Relaxed structures from a DFT study of the etch step (*N)3Si(NH2) + HF(g) + H2O(g) → (*N)2SiF(NH2) + *NH + H2O(g) (HF breaking the Si-N back bond, with H2O as the proton's relay) on amorphous Si3N4 with 4.3 NH2 and 4.3 NH per nm²

They can include metastable forms, forms that only their symmetry keeps from distorting, and reference structures, such as a clean host or a free molecule. Many lattices were held, and may come from another functional. Learned potentials proposed many of the starting structures, and made any amorphous part.

A slab (1 F, 29 H, 46 N and 31 Si atoms), relaxed in r2SCAN+rVV10 with the first 39 atoms held:
107
Lattice="10.7284 0 0 0.5929 10.8538 0 0 0 25" pbc="T T F"
H 2.188 4.547 6
H 5.754 2.33 6.18
H 10.494 4.261 6.169
H 3.997 7.335 6.398
H 6.981 8.052 6.418
H 3.483 2.948 6.589
H 6.258 10.457 6.727
H 5.228 4.859 6.786
Si 1.007 4.577 6.898
H 1.956 8.568 7.009
H 10.335 1.802 7.179
N 3.734 6.919 7.282
Si 5.192 1.868 7.478
N 3.711 2.662 7.536
N 8.811 6.255 7.483
H 2.967 10.382 7.474
N 5.474 0.144 7.553
H 8.732 0.884 7.606
H 11.187 8.916 7.608
N 0.959 6.191 7.706
Si 7.428 7.49 7.714
N 8.138 0.096 7.828
Si 4.791 5.75 7.882
Si 2.231 7.385 7.867
N 10.335 8.554 8.019
N 1.193 3.546 8.275
Si 10.277 6.88 8.401
N 3.258 10.443 8.433
Si 10.619 2.415 8.501
N 6.178 6.616 8.522
Si 6.697 0.455 8.707
N 6.376 2.136 8.839
Si 2.889 3.427 8.774
Si 9.291 9.658 8.783
Si 8.696 4.95 8.914
N 7.897 8.588 8.904
N 9.094 3.269 8.985
N 3.942 4.813 9.137
N 2.371 7.853 9.543
Si 2.238 0.782 9.64
N 0.524 1.159 9.608
Si 3.486 9.253 9.621
Si 7.476 3.036 9.817
N 9.801 5.96 9.781
N 7.272 4.738 9.872
N 3.049 2.255 10.009
N 4.982 8.608 9.963
Si 6.646 8.91 10.046
Si 6.443 6.191 10.204
N 7.097 10.531 10.336
N 9.649 10.521 10.341
Si 3.894 5.084 10.819
N 3.403 10.529 10.842
Si 10.477 0.366 10.973
Si 1.947 7.059 11.061
N 7.08 7.563 11.068
N 2.251 5.343 11.204
N 5.033 6.242 11.236
N 7.686 2.517 11.448
Si 10.038 5.82 11.452
Si 8.408 10.359 11.526
Si 4.713 7.897 11.56
Si 3.545 2.407 11.667
N 4.498 3.78 11.673
N 11.087 7.167 11.66
N 0.973 9.836 11.761
N 10.495 4.2 11.882
N 3.05 7.935 12.107
N 4.714 1.252 12.2
Si 4.493 10.621 12.199
N 10.286 1.508 12.299
Si 9.278 2.923 12.27
Si 1.445 4.308 12.407
Si 10.648 8.634 12.449
N 8.956 8.908 12.425
N 5.426 9.205 12.449
Si 6.384 1.8 12.536
H 4.963 4.024 12.538
N 8.755 6.093 12.536
Si 7.915 7.547 12.547
N 2.113 2.652 12.622
Si 2.204 9.293 12.841
N 7.333 0.427 12.884
H 8.545 5.356 13.202
H 5.777 9.025 13.39
N 3.235 10.547 13.4
Si 0.867 1.752 13.47
H 7.88 10.76 13.749
N 8.712 3.425 13.838
N 1.707 5.253 13.824
H 2.389 5.996 13.751
N 6.056 2.78 13.907
N 0.938 8.686 13.893
N 7.012 7.625 14.042
H 6.622 3.563 14.191
H 6.419 6.824 14.233
H 5.131 2.753 14.307
H 8.263 2.688 14.372
F 0.47 3.064 14.405
H 9.477 3.773 14.397
H 1.061 7.824 14.415
H 3.4 10.651 14.393
H 1.669 4.842 14.742
H 7.616 7.762 14.845
H 1.172 10.611 14.769
N 0.795 0.746 14.868
H 0.159 1.157 15.543
